Relaxed structures: Pbcn FeAl3Si2(001) on Fm-3m Au(110)

2 cells of FeAl3Si2(001) on 6 of Au(110), with [1-10] along [001]; the film is strained by +2.6% and −3.3% in the plane and +0.5% along its normal. The learned potential PET-MAD placed the film on the substrate, for up to three pairs of terminations. DFT then relaxed up to 6 Å on each side of the interface, with the rest of the substrate held and the rest of the film rigid, and the same atoms of each slab alone.

The interface (36 Al, 48 Au, 12 Fe and 24 Si atoms), relaxed in r2SCAN+rVV10:
120
Lattice="0 8.2232 0 -8.722 0 0 0 0 38.4" pbc="T T F"
Au -7.262 2.052 7.175
Au -4.355 2.052 7.175
Au -1.448 2.052 7.175
Au -7.262 6.164 7.175
Au -4.355 6.164 7.175
Au -1.448 6.164 7.175
Au -8.717 4.108 8.434
Au -5.81 4.108 8.434
Au -2.903 4.108 8.434
Au -8.717 8.22 8.434
Au -5.81 8.22 8.434
Au -2.903 8.22 8.434
Au -7.264 2.054 10.018
Au -4.357 2.054 10.018
Au -1.45 2.054 10.018
Au -7.264 6.166 10.018
Au -4.357 6.166 10.018
Au -1.45 6.166 10.018
Au -8.72 0.001 11.432
Au -5.813 0.001 11.432
Au -2.906 0.001 11.432
Au -8.72 4.112 11.432
Au -5.813 4.112 11.432
Au -2.906 4.112 11.432
Au -7.256 2.05 12.878
Au -1.452 2.035 12.889
Au -4.366 2.075 12.915
Au -7.258 6.174 12.918
Au -4.355 6.156 12.89
Au -1.459 6.17 12.884
Au -8.71 4.113 14.285
Au -2.886 4.116 14.307
Au -5.729 8.185 14.333
Au -0.028 8.165 14.316
Au -2.873 0.021 14.362
Au -5.888 4.164 14.407
Au -7.181 1.862 15.712
Au -4.401 2.229 15.833
Au -1.524 2.184 15.846
Au -4.296 6.066 15.811
Au -1.432 6.059 15.843
Au -7.051 6.39 16.045
Au -8.205 4.019 17.023
Au -0.289 0.023 17.136
Au -3.12 0.055 17.196
Au -5.965 0.282 17.742
Au -5.485 4.249 17.697
Au -2.243 4.152 17.763
Al -8.667 6.114 18.299
Al -8.039 1.901 18.351
Al -4.054 2.175 18.378
Al -3.881 6.129 18.362
Al -7.436 4.128 19.66
Al -6.174 6.868 19.7
Al -3.042 0.026 19.778
Si -0.486 0.017 19.838
Al -1.772 2.735 19.789
Si -6.093 1.279 20.045
Si -1.873 5.4 19.996
Si -4.816 4.114 20.109
Fe -8.389 6.147 20.717
Fe -8.312 2.021 20.758
Fe -4.016 2.055 20.843
Fe -3.972 6.135 20.831
Si -0.391 4.063 21.614
Si -6.236 5.448 21.741
Si -4.777 8.161 21.68
Si -1.877 1.302 21.807
Al -7.456 8.151 21.793
Al -6.272 2.932 21.94
Al -2.983 4.037 21.927
Al -1.873 7.042 21.915
Al -8.474 6.083 23.138
Al -8.456 1.94 23.154
Al -4.129 1.972 23.182
Al -4.082 6.063 23.176
Al -1.953 1.065 24.433
Al -6.314 5.176 24.433
Al -0.762 3.992 24.475
Al -5.123 8.104 24.475
Si -6.317 2.624 24.59
Si -3.367 3.983 24.642
Si -1.956 6.736 24.59
Si -7.728 8.095 24.642
Fe -8.52 1.921 25.521
Fe -4.16 1.922 25.522
Fe -8.521 6.034 25.522
Fe -4.159 6.033 25.521
Si -7.726 3.984 26.402
Si -3.365 8.096 26.402
Si -1.955 2.62 26.453
Si -6.316 6.732 26.453
Al -6.316 1.064 26.605
Al -5.124 3.995 26.57
Al -1.955 5.176 26.605
Al -0.763 8.106 26.57
Al -4.118 1.949 27.87
Al -8.477 1.96 27.872
Al -8.479 6.061 27.87
Al -4.116 6.071 27.872
Al -1.92 2.89 29.096
Al -7.381 4.033 29.149
Al -6.281 7.001 29.096
Al -3.02 8.145 29.149
Si -6.254 1.331 29.27
Si -1.893 5.443 29.27
Si -4.796 4.055 29.354
Si -0.435 8.166 29.354
Fe -3.986 2.011 30.199
Fe -8.39 2.05 30.201
Fe -8.347 6.122 30.199
Fe -4.029 6.162 30.201
Si -0.495 4.098 30.942
Si -4.856 8.209 30.942
Si -1.822 1.277 31.03
Si -6.183 5.389 31.03
Al -3.075 4.104 31.23
Al -7.436 8.216 31.23
Al -6.184 2.812 31.282
Al -1.823 6.923 31.282

The strained slab of Pbcn FeAl3Si2(001) alone (36 Al, 12 Fe and 24 Si atoms), relaxed in r2SCAN+rVV10:
72
Lattice="0 8.2232 0 -8.722 0 0 0 0 25.92" pbc="T T F"
Al -8.13 1.39 6.506
Al -4.158 2.527 6.527
Al -3.771 5.5 6.506
Al -8.517 6.636 6.527
Al -1.713 2.817 7.715
Al -6.074 6.929 7.715
Al -3.071 0.032 7.839
Al -7.432 4.143 7.838
Si -6.056 1.281 7.981
Si -1.695 5.393 7.979
Si -0.56 0.021 8.293
Si -4.922 4.133 8.295
Fe -8.329 2.042 8.927
Fe -3.968 6.154 8.926
Fe -4.019 2.065 8.987
Fe -8.38 6.176 8.987
Si -0.408 4.076 9.782
Si -4.769 8.187 9.782
Si -1.894 1.409 9.853
Si -6.255 5.522 9.853
Al -6.273 2.846 10.03
Al -2.965 4.069 9.976
Al -1.911 6.958 10.029
Al -7.327 8.18 9.976
Al -8.457 1.947 11.281
Al -4.109 2.008 11.3
Al -8.47 6.12 11.3
Al -4.095 6.059 11.281
Al -1.94 1.074 12.554
Al -0.749 4.002 12.596
Al -6.301 5.186 12.554
Al -5.11 8.113 12.596
Si -6.304 2.634 12.71
Si -1.943 6.746 12.71
Si -3.354 3.993 12.762
Si -7.715 8.104 12.762
Fe -8.507 1.931 13.641
Fe -4.147 1.932 13.643
Fe -8.508 6.043 13.643
Fe -4.146 6.043 13.641
Si -7.713 3.994 14.523
Si -3.352 8.105 14.523
Si -1.942 2.63 14.574
Si -6.303 6.742 14.574
Al -6.303 1.074 14.726
Al -5.112 4.004 14.691
Al -1.942 5.185 14.726
Al -0.75 8.116 14.691
Al -8.464 1.969 15.993
Al -4.105 1.959 15.991
Al -8.466 6.07 15.991
Al -4.103 6.081 15.993
Al -1.907 2.899 17.217
Al -6.268 7.011 17.217
Al -7.368 4.043 17.269
Al -3.007 8.155 17.269
Si -6.241 1.341 17.391
Si -1.88 5.453 17.391
Si -4.783 4.064 17.474
Si -0.422 8.176 17.474
Fe -3.973 2.02 18.32
Fe -8.377 2.06 18.322
Fe -8.334 6.132 18.32
Fe -4.016 6.172 18.322
Si -0.482 4.107 19.063
Si -4.843 8.219 19.063
Si -1.809 1.287 19.151
Si -6.17 5.398 19.151
Al -7.423 0.002 19.351
Al -6.171 2.821 19.402
Al -3.062 4.114 19.351
Al -1.81 6.933 19.402

The interface (36 Al, 48 Au, 12 Fe and 24 Si atoms), relaxed in r2SCAN+rVV10:
120
Lattice="0 8.2232 0 -8.722 0 0 0 0 38.4" pbc="T T F"
Au -7.262 2.052 6.634
Au -4.355 2.052 6.634
Au -1.448 2.052 6.634
Au -7.262 6.164 6.634
Au -4.355 6.164 6.634
Au -1.448 6.164 6.634
Au -8.717 4.108 7.893
Au -5.81 4.108 7.893
Au -2.903 4.108 7.893
Au -8.717 8.22 7.893
Au -5.81 8.22 7.893
Au -2.903 8.22 7.893
Au -7.264 2.054 9.477
Au -4.357 2.054 9.477
Au -1.45 2.054 9.477
Au -7.264 6.166 9.477
Au -4.357 6.166 9.477
Au -1.45 6.166 9.477
Au -8.72 0.001 10.891
Au -5.813 0.001 10.891
Au -2.906 0.001 10.891
Au -8.72 4.112 10.891
Au -5.813 4.112 10.891
Au -2.906 4.112 10.891
Au -7.236 2.062 12.339
Au -1.478 2.073 12.305
Au -4.379 6.2 12.35
Au -4.366 2.034 12.374
Au -7.262 6.168 12.397
Au -1.474 6.177 12.356
Au -0.009 0.018 13.69
Au -5.797 4.148 13.805
Au -0.018 4.109 13.805
Au -2.925 4.173 13.797
Au -5.828 8.159 13.942
Au -2.976 8.206 13.876
Au -1.512 2.102 15.146
Au -7.237 2.103 15.205
Au -4.347 2.205 15.273
Au -1.503 6.146 15.258
Au -7.277 5.93 15.394
Au -4.349 6.063 15.461
Au -8.661 8.153 16.431
Au -2.769 0.088 16.886
Au -5.89 7.986 16.86
Au -5.998 4.058 17.006
Au -2.533 4.239 17
Au -0.124 2.47 17.473
Al -0.152 5.71 17.456
Al -4.578 1.783 17.67
Al -2.688 6.546 18.724
Al -8.203 8.092 18.891
Al -6.838 2.68 18.999
Al -4.032 4.05 18.979
Si -2.508 1.077 19.21
Si -1.188 3.936 19.204
Si -6.744 5.27 19.167
Si -5.492 8.006 19.27
Fe -0.313 5.95 19.926
Fe -0.403 1.891 20.038
Fe -4.689 1.849 20.062
Fe -4.751 6.013 20.128
Si -1.136 7.979 20.799
Si -6.945 1.126 20.916
Si -2.589 5.311 20.923
Si -5.505 3.896 20.977
Al -2.616 2.779 21.09
Al -8.111 3.902 21.062
Al -6.991 6.838 21.108
Al -3.704 7.98 21.088
Al -0.479 1.803 22.349
Al -0.473 5.902 22.331
Al -4.797 1.77 22.377
Al -4.844 5.956 22.393
Al -7.03 0.903 23.626
Al -2.669 5.015 23.626
Al -5.838 3.831 23.668
Al -1.477 7.942 23.668
Si -2.672 2.463 23.782
Si -8.444 3.822 23.834
Si -7.033 6.575 23.782
Si -4.083 7.933 23.834
Fe -4.874 1.76 24.713
Fe -0.515 1.761 24.715
Fe -4.876 5.872 24.715
Fe -0.513 5.872 24.713
Si -7.031 2.459 25.646
Si -4.08 3.823 25.595
Si -2.67 6.571 25.646
Si -8.441 7.934 25.595
Al -2.671 0.903 25.798
Al -1.479 3.833 25.762
Al -7.031 5.014 25.798
Al -5.84 7.945 25.762
Al -4.835 1.809 27.052
Al -0.465 1.794 27.079
Al -4.825 5.906 27.079
Al -0.474 5.921 27.052
Al -6.965 2.717 28.34
Al -2.604 6.828 28.34
Al -3.723 3.871 28.354
Al -8.084 7.982 28.354
Si -2.608 1.171 28.498
Si -6.969 5.283 28.498
Si -1.14 3.913 28.582
Si -5.501 8.024 28.582
Fe -4.717 1.879 29.346
Fe -0.356 5.99 29.346
Fe -0.348 1.859 29.411
Fe -4.709 5.971 29.411
Si -5.546 3.976 30.197
Si -1.185 8.088 30.197
Si -6.977 1.117 30.313
Si -2.616 5.229 30.313
Al -2.493 2.64 30.546
Al -8.165 3.886 30.514
Al -6.854 6.751 30.546
Al -3.804 7.998 30.514
Al -5.008 1.981 31.765
Al -0.647 6.093 31.765

The strained slab of Pbcn FeAl3Si2(001) alone (36 Al, 12 Fe and 24 Si atoms), relaxed in r2SCAN+rVV10:
72
Lattice="0 8.2232 0 -8.722 0 0 0 0 28" pbc="T T F"
Al -4.521 1.559 6.942
Al -0.16 5.672 6.942
Al -6.961 2.645 8.198
Al -2.6 6.756 8.198
Al -3.819 3.978 8.26
Al -8.18 8.09 8.26
Si -2.439 1.088 8.419
Si -6.801 5.2 8.419
Si -1.251 3.883 8.515
Si -5.612 7.994 8.515
Fe -4.749 1.869 9.339
Fe -0.38 1.88 9.308
Fe -4.741 5.991 9.308
Fe -0.387 5.981 9.339
Si -6.943 1.164 10.227
Si -5.513 3.902 10.177
Si -2.581 5.276 10.227
Si -1.152 8.014 10.178
Al -8.136 3.904 10.327
Al -3.775 8.015 10.327
Al -2.633 2.689 10.392
Al -6.993 6.801 10.392
Al -0.457 1.818 11.646
Al -4.818 5.929 11.645
Al -4.821 1.779 11.657
Al -0.46 5.891 11.657
Al -7.035 0.906 12.912
Al -2.674 5.017 12.912
Al -5.844 3.833 12.954
Al -1.483 7.944 12.954
Si -2.677 2.465 13.068
Si -8.449 3.824 13.12
Si -7.038 6.577 13.068
Si -4.088 7.936 13.12
Fe -4.88 1.762 14
Fe -0.52 1.763 14.001
Fe -4.881 5.875 14.001
Fe -0.519 5.874 14
Si -7.036 2.461 14.932
Si -4.086 3.825 14.881
Si -2.675 6.573 14.932
Si -8.447 7.937 14.881
Al -1.484 3.836 15.049
Al -5.845 7.947 15.049
Al -2.676 0.905 15.084
Al -7.037 5.017 15.084
Al -4.84 1.811 16.338
Al -0.479 5.923 16.338
Al -0.47 1.796 16.365
Al -4.831 5.908 16.365
Al -6.971 2.719 17.626
Al -3.729 3.873 17.64
Al -2.61 6.83 17.626
Al -8.09 7.984 17.64
Si -2.614 1.174 17.785
Si -6.975 5.285 17.785
Si -1.145 3.915 17.868
Si -5.506 8.027 17.868
Fe -4.722 1.881 18.633
Fe -0.361 5.993 18.633
Fe -0.353 1.861 18.697
Fe -4.714 5.973 18.697
Si -5.551 3.978 19.484
Si -1.19 8.09 19.484
Si -6.982 1.12 19.599
Si -2.621 5.231 19.599
Al -2.498 2.642 19.833
Al -8.171 3.889 19.8
Al -6.859 6.754 19.833
Al -3.809 8 19.8
Al -5.014 1.983 21.051
Al -0.653 6.095 21.051

The interface (36 Al, 48 Au, 12 Fe and 24 Si atoms), relaxed in r2SCAN+rVV10:
120
Lattice="0 8.2232 0 -8.722 0 0 0 0 38.4" pbc="T T F"
Au -7.262 2.052 6.864
Au -4.355 2.052 6.864
Au -1.448 2.052 6.864
Au -7.262 6.164 6.864
Au -4.355 6.164 6.864
Au -1.448 6.164 6.864
Au -8.717 4.108 8.123
Au -5.81 4.108 8.123
Au -2.903 4.108 8.123
Au -8.717 8.22 8.123
Au -5.81 8.22 8.123
Au -2.903 8.22 8.123
Au -7.264 2.054 9.707
Au -4.357 2.054 9.707
Au -1.45 2.054 9.707
Au -7.264 6.166 9.707
Au -4.357 6.166 9.707
Au -1.45 6.166 9.707
Au -8.72 0.001 11.121
Au -5.813 0.001 11.121
Au -2.906 0.001 11.121
Au -8.72 4.112 11.121
Au -5.813 4.112 11.121
Au -2.906 4.112 11.121
Au -4.348 2.068 12.503
Au -7.289 6.175 12.531
Au -4.338 6.164 12.546
Au -7.293 2.055 12.584
Au -1.458 2.059 12.621
Au -1.432 6.177 12.615
Au -5.833 4.093 13.996
Au -5.829 8.215 13.989
Au -2.88 0.002 14.059
Au -0.035 0.078 14.118
Au -2.834 4.137 14.08
Au -0.017 4.078 14.098
Au -4.327 2.04 15.28
Au -7.324 6.103 15.344
Au -4.33 6.083 15.378
Au -7.274 2.002 15.551
Au -1.434 6.335 15.648
Au -1.449 2.256 15.775
Au -5.852 7.876 16.785
Au -5.624 3.803 16.907
Au -3.119 0.284 16.967
Au -8.661 0.105 17.077
Au -8.521 4.348 17.092
Au -2.909 4.438 17.1
Al -1.52 1.557 18.526
Al -5.949 5.719 18.528
Al -7.235 2.727 18.61
Al -2.729 6.764 18.624
Si -4.487 2.828 18.982
Si -1.431 4.078 19.012
Si -5.848 0.109 19.077
Si -0.114 6.897 19.051
Fe -3.707 0.784 19.726
Fe -8.011 0.739 19.782
Fe -3.658 4.837 19.761
Fe -8.06 4.884 19.776
Si -4.441 6.873 20.515
Si -1.558 0.086 20.609
Si -0.084 2.746 20.618
Si -5.905 4.205 20.576
Al -2.691 2.735 20.804
Al -7.039 6.855 20.823
Al -5.968 1.729 20.905
Al -1.585 5.742 20.865
Al -8.147 0.644 22.086
Al -3.811 0.663 22.056
Al -8.148 4.781 22.082
Al -3.79 4.763 22.069
Al -5.987 3.881 23.321
Al -1.641 7.994 23.321
Al -0.437 2.693 23.379
Al -4.801 6.806 23.378
Si -5.992 1.332 23.492
Si -3.042 2.691 23.544
Si -1.631 5.444 23.492
Si -7.403 6.803 23.544
Fe -8.195 0.629 24.423
Fe -3.836 0.63 24.425
Fe -8.197 4.742 24.425
Fe -3.834 4.741 24.423
Si -7.401 2.692 25.305
Si -3.04 6.804 25.305
Si -1.629 1.328 25.356
Si -5.991 5.44 25.356
Al -4.8 2.703 25.472
Al -1.63 3.884 25.508
Al -0.438 6.814 25.472
Al -5.991 7.995 25.508
Al -3.797 0.635 26.776
Al -8.165 0.7 26.77
Al -8.158 4.747 26.776
Al -3.804 4.811 26.77
Al -1.631 1.587 28.004
Al -5.992 5.699 28.004
Al -6.973 2.755 28.061
Al -2.612 6.866 28.061
Si -5.944 0.084 28.193
Si -1.582 4.196 28.193
Si -4.404 2.772 28.283
Si -0.043 6.883 28.283
Fe -3.638 0.725 29.122
Fe -8.025 0.763 29.101
Fe -8 4.837 29.122
Fe -3.664 4.874 29.101
Si -0.21 2.812 29.724
Si -4.572 6.924 29.724
Si -1.4 0.013 30.025
Si -5.761 4.125 30.025
Al -5.752 1.516 30.305
Al -2.768 2.804 30.289
Al -1.391 5.628 30.305
Al -7.13 6.916 30.289
Al -3.469 0.088 31.547
Al -8.212 1.234 31.542
Al -7.83 4.2 31.547
Al -3.851 5.346 31.542

The strained slab of Pbcn FeAl3Si2(001) alone (36 Al, 12 Fe and 24 Si atoms), relaxed in r2SCAN+rVV10:
72
Lattice="0 8.2232 0 -8.722 0 0 0 0 25.92" pbc="T T F"
Al -1.491 1.48 6.51
Al -5.852 5.592 6.51
Al -7.176 2.798 6.572
Al -2.815 6.909 6.572
Si -1.492 4.064 6.8
Si -5.853 8.176 6.8
Si -4.548 2.804 6.87
Si -0.187 6.915 6.871
Fe -8.041 0.706 7.609
Fe -3.729 0.744 7.607
Fe -3.68 4.818 7.609
Fe -8.089 4.856 7.607
Si -1.57 0.032 8.527
Si -0.116 2.748 8.47
Si -5.931 4.144 8.527
Si -4.477 6.859 8.47
Al -2.727 2.733 8.639
Al -7.088 6.844 8.639
Al -5.952 1.578 8.691
Al -1.591 5.69 8.691
Al -8.142 0.649 9.932
Al -3.795 0.663 9.932
Al -8.156 4.774 9.932
Al -3.781 4.761 9.932
Al -0.427 2.689 11.227
Al -5.989 3.876 11.184
Al -4.788 6.8 11.226
Al -1.628 7.988 11.184
Si -5.99 1.325 11.345
Si -1.629 5.437 11.345
Si -3.039 2.684 11.397
Si -7.401 6.795 11.397
Fe -8.192 0.622 12.276
Fe -3.833 0.623 12.278
Fe -8.194 4.734 12.278
Fe -3.831 4.734 12.276
Si -1.627 1.321 13.209
Si -7.398 2.685 13.158
Si -5.988 5.433 13.209
Si -3.037 6.796 13.158
Al -4.797 2.695 13.326
Al -0.436 6.807 13.326
Al -1.627 3.877 13.361
Al -5.988 7.988 13.361
Al -3.795 0.628 14.629
Al -8.162 0.692 14.623
Al -8.156 4.739 14.629
Al -3.801 4.804 14.623
Al -1.628 1.58 15.857
Al -6.97 2.747 15.914
Al -5.989 5.691 15.857
Al -2.609 6.859 15.914
Si -5.941 0.076 16.046
Si -1.58 4.188 16.046
Si -4.401 2.764 16.136
Si -0.04 6.876 16.136
Fe -3.636 0.718 16.975
Fe -8.022 0.755 16.954
Fe -7.997 4.83 16.975
Fe -3.661 4.867 16.954
Si -0.208 2.805 17.577
Si -4.569 6.917 17.577
Si -1.397 0.006 17.879
Si -5.759 4.117 17.879
Al -2.766 2.797 18.142
Al -7.127 6.908 18.142
Al -5.749 1.509 18.158
Al -1.388 5.62 18.158
Al -3.466 0.081 19.4
Al -8.209 1.226 19.395
Al -7.827 4.192 19.4
Al -3.848 5.338 19.395
